Relaxed structures from a DFT study of these cases:
- Ru (P63/mmc)
- pseudomorphic Ru on Mg(0001)

They can include metastable forms and reference structures, such as a clean host or a free molecule. Learned potentials proposed many of the starting structures, and made any amorphous part.

Whole layers (Mg8Ru, net moment 1.7 μB), relaxed in r2SCAN+rVV10 with the first 2 atoms held:
9
Lattice="3.1768 0 0 1.5884 2.7512 0 0 0 40" pbc="T T F"
Mg 0 0 2
Mg 3.177 1.834 4.57
Mg 0 0 7.13
Mg 3.177 1.834 9.685
Mg 0 0 12.243
Mg 3.177 1.834 14.799
Mg 0 0 17.37
Mg 3.177 1.834 20.028
Ru 0 0 22

Whole layers (Mg8Ru, net moment 1.7 μB), relaxed in r2SCAN+rVV10 with the first 2 atoms held:
9
Lattice="3.1768 0 0 1.5884 2.7512 0 0 0 40" pbc="T T F"
Mg 0 0 2
Mg 3.177 1.834 4.57
Mg 1.588 2.751 7.13
Mg 3.177 1.833 9.686
Mg 1.588 2.75 12.245
Mg 3.177 1.832 14.8
Mg 1.588 2.749 17.366
Mg 3.177 1.831 20.046
Ru 1.588 0.914 22.028

Whole layers (Mg8Ru, net moment 0.9 μB), relaxed in PBEsol with the first 2 atoms held:
9
Lattice="3.1762 0 0 1.5881 2.7507 0 0 0 39.9924" pbc="T T F"
Mg 0 0 2
Mg 3.176 1.834 4.569
Mg 0 0 7.136
Mg 3.176 1.834 9.7
Mg 0 0 12.267
Mg 3.176 1.834 14.824
Mg 0 0 17.398
Mg 3.176 1.834 20.075
Ru 0 0 21.982

Whole layers (Mg8Ru, net moment 1 μB), relaxed in rev-vdW-DF2 with the first 2 atoms held:
9
Lattice="3.1893 0 0 1.5946 2.762 0 0 0 40.1572" pbc="T T F"
Mg 0 0 2.008
Mg 3.189 1.841 4.588
Mg 0 0 7.168
Mg 3.189 1.841 9.744
Mg 0 0 12.322
Mg 3.189 1.841 14.89
Mg 0 0 17.477
Mg 3.189 1.841 20.157
Ru 0 0 22.074

Whole layers (Mg8Ru, net moment 1.2 μB), relaxed in RPBE with the first 2 atoms held:
9
Lattice="3.2301 0 0 1.6151 2.7973 0 0 0 40.6712" pbc="T T F"
Mg 0 0 2.034
Mg 3.23 1.865 4.647
Mg 0 0 7.258
Mg 3.23 1.865 9.864
Mg 0 0 12.473
Mg 3.23 1.865 15.071
Mg 0 0 17.687
Mg 3.23 1.865 20.399
Ru 0 0 22.361

Whole layers (Mg8Ru2, net moment 2.8 μB), relaxed in r2SCAN+rVV10 with the first 2 atoms held:
10
Lattice="3.1768 0 0 1.5884 2.7512 0 0 0 40" pbc="T T F"
Mg 0 0 2
Mg 3.177 1.834 4.57
Mg 3.177 0.001 7.13
Mg 3.177 1.836 9.683
Mg 3.177 0.002 12.238
Mg 3.177 1.837 14.787
Mg 3.177 0.004 17.347
Mg 3.177 1.839 19.939
Ru 3.177 0.006 22.093
Ru 1.588 0.923 23.736

Whole layers (Mg8Ru2, net moment 2.7 μB), relaxed in r2SCAN+rVV10 with the first 2 atoms held:
10
Lattice="3.1768 0 0 1.5884 2.7512 0 0 0 40" pbc="T T F"
Mg 0 0 2
Mg 3.177 1.834 4.57
Mg 0 0 7.129
Mg 3.177 1.834 9.68
Mg 0 0 12.235
Mg 3.177 1.834 14.783
Mg 0 0 17.341
Mg 3.177 1.834 19.944
Ru 0 0 22.055
Ru 3.177 1.834 23.689

Whole layers (Mg8Ru2, net moment 0.6 μB), relaxed in PBEsol with the first 2 atoms held:
10
Lattice="3.1762 0 0 1.5881 2.7507 0 0 0 39.9924" pbc="T T F"
Mg 0 0 2
Mg 3.176 1.834 4.569
Mg 0 0 7.135
Mg 3.176 1.834 9.694
Mg 0 0 12.257
Mg 3.176 1.834 14.813
Mg 0 0 17.384
Mg 3.176 1.834 20.018
Ru 0 0 22.085
Ru 3.176 1.834 23.804

Whole layers (Mg8Ru2, net moment 0.7 μB), relaxed in rev-vdW-DF2 with the first 2 atoms held:
10
Lattice="3.1893 0 0 1.5946 2.762 0 0 0 40.1572" pbc="T T F"
Mg 0 0 2.008
Mg 3.189 1.841 4.588
Mg 0 0 7.167
Mg 3.189 1.841 9.737
Mg 0 0 12.312
Mg 3.189 1.841 14.879
Mg 0 0 17.462
Mg 3.189 1.841 20.101
Ru 0 0 22.167
Ru 3.189 1.841 23.91

Whole layers (Mg8Ru2, net moment 2.4 μB), relaxed in RPBE with the first 2 atoms held:
10
Lattice="3.2301 0 0 1.6151 2.7973 0 0 0 40.6712" pbc="T T F"
Mg 0 0 2.034
Mg 3.23 1.865 4.647
Mg 0 0 7.257
Mg 3.23 1.865 9.859
Mg 0 0 12.463
Mg 3.23 1.865 15.057
Mg 0 0 17.663
Mg 3.23 1.865 20.319
Ru 0 0 22.461
Ru 3.23 1.865 24.117

Whole layers (Mg8Ru3, net moment 3.1 μB), relaxed in r2SCAN+rVV10 with the first 2 atoms held:
11
Lattice="3.1768 0 0 1.5884 2.7512 0 0 0 40" pbc="T T F"
Mg 0 0 2
Mg 3.177 1.834 4.57
Mg 3.177 0.002 7.128
Mg 3.177 1.837 9.681
Mg 3.177 0.005 12.235
Mg 3.177 1.841 14.785
Mg 3.177 0.011 17.346
Mg 3.177 1.849 19.98
Ru 3.177 0.016 22.017
Ru 3.177 1.85 23.825
Ru 3.177 0.016 25.474

Whole layers (Mg8Ru3, net moment 4.4 μB), relaxed in r2SCAN+rVV10 with the first 2 atoms held:
11
Lattice="3.1768 0 0 1.5884 2.7512 0 0 0 40" pbc="T T F"
Mg 0 0 2
Mg 3.177 1.834 4.57
Mg 3.177 0.001 7.132
Mg 3.177 1.836 9.689
Mg 3.177 0.003 12.249
Mg 3.177 1.839 14.805
Mg 3.177 0.006 17.37
Mg 3.177 1.843 19.985
Ru 3.177 0.009 22.011
Ru 3.177 1.843 23.85
Ru 1.588 0.926 25.594

Whole layers (Mg8Ru3), relaxed in PBEsol with the first 2 atoms held:
11
Lattice="3.1762 0 0 1.5881 2.7507 0 0 0 39.9924" pbc="T T F"
Mg 0 0 2
Mg 3.176 1.834 4.569
Mg 0 0 7.138
Mg 3.176 1.835 9.7
Mg 3.176 0.001 12.267
Mg 3.176 1.835 14.826
Mg 0 0 17.401
Mg 3.176 1.833 20.068
Ru 1.588 2.749 22.098
Ru 3.176 1.832 23.922
Ru 1.588 2.749 25.649

Whole layers (Mg8Ru3), relaxed in rev-vdW-DF2 with the first 2 atoms held:
11
Lattice="3.1893 0 0 1.5946 2.762 0 0 0 40.1572" pbc="T T F"
Mg 0 0 2.008
Mg 3.189 1.841 4.588
Mg 0 0 7.169
Mg 3.189 1.843 9.742
Mg 3.189 0.002 12.32
Mg 3.189 1.843 14.889
Mg 0 0 17.476
Mg 3.189 1.839 20.148
Ru 1.595 2.76 22.181
Ru 3.189 1.839 24.027
Ru 1.595 2.76 25.776

Whole layers (Mg8Ru3, net moment 1.1 μB), relaxed in RPBE with the first 2 atoms held:
11
Lattice="3.2301 0 0 1.6151 2.7973 0 0 0 40.6712" pbc="T T F"
Mg 0 0 2.034
Mg 3.23 1.865 4.647
Mg 0 0 7.26
Mg 3.23 1.865 9.865
Mg 0 0 12.475
Mg 3.23 1.865 15.076
Mg 0 0 17.693
Mg 3.23 1.864 20.395
Ru 1.615 2.796 22.469
Ru 3.23 1.864 24.31
Ru 1.615 2.796 26.015

Whole layers (Mg8Ru), relaxed in r2SCAN+rVV10 with the first 2 atoms held:
9
Lattice="3.1768 0 0 1.5884 2.7512 0 0 0 40" pbc="T T F"
Mg 0 0 2
Mg 3.177 1.834 4.57
Mg 0 0 7.13
Mg 3.177 1.834 9.687
Mg 0 0 12.244
Mg 3.177 1.834 14.809
Mg 0 0 17.433
Ru 3.177 1.834 19.35
Mg 0 0 21.21

Whole layers (Mg8Ru, net moment 0.5 μB), relaxed in r2SCAN+rVV10 with the first 2 atoms held:
9
Lattice="3.1768 0 0 1.5884 2.7512 0 0 0 40" pbc="T T F"
Mg 0 0 2
Mg 3.177 1.834 4.57
Mg 0 0 7.13
Mg 3.177 1.835 9.689
Mg 3.177 0.001 12.245
Mg 3.177 1.835 14.809
Mg 3.177 0.002 17.43
Ru 3.177 1.836 19.37
Mg 1.588 0.919 21.262

Whole layers (Mg8Ru), relaxed in PBEsol with the first 2 atoms held:
9
Lattice="3.1762 0 0 1.5881 2.7507 0 0 0 39.9924" pbc="T T F"
Mg 0 0 2
Mg 3.176 1.834 4.569
Mg 1.588 2.75 7.132
Mg 3.176 1.833 9.691
Mg 0 0 12.249
Mg 3.176 1.834 14.812
Mg 1.588 2.75 17.443
Ru 3.176 1.833 19.36
Mg 1.588 0.917 21.231

Whole layers (Mg8Ru), relaxed in rev-vdW-DF2 with the first 2 atoms held:
9
Lattice="3.1893 0 0 1.5946 2.762 0 0 0 40.1572" pbc="T T F"
Mg 0 0 2.008
Mg 3.189 1.841 4.588
Mg 1.595 2.762 7.164
Mg 3.189 1.841 9.734
Mg 0 0 12.304
Mg 3.189 1.841 14.879
Mg 0 0 17.515
Ru 3.189 1.841 19.438
Mg 1.595 0.921 21.319

Whole layers (Mg8Ru), relaxed in RPBE with the first 2 atoms held:
9
Lattice="3.2301 0 0 1.6151 2.7973 0 0 0 40.6712" pbc="T T F"
Mg 0 0 2.034
Mg 3.23 1.865 4.647
Mg 0 0 7.256
Mg 3.23 1.865 9.859
Mg 0 0 12.461
Mg 3.23 1.865 15.069
Mg 0 0 17.746
Ru 3.23 1.865 19.702
Mg 1.615 0.932 21.609
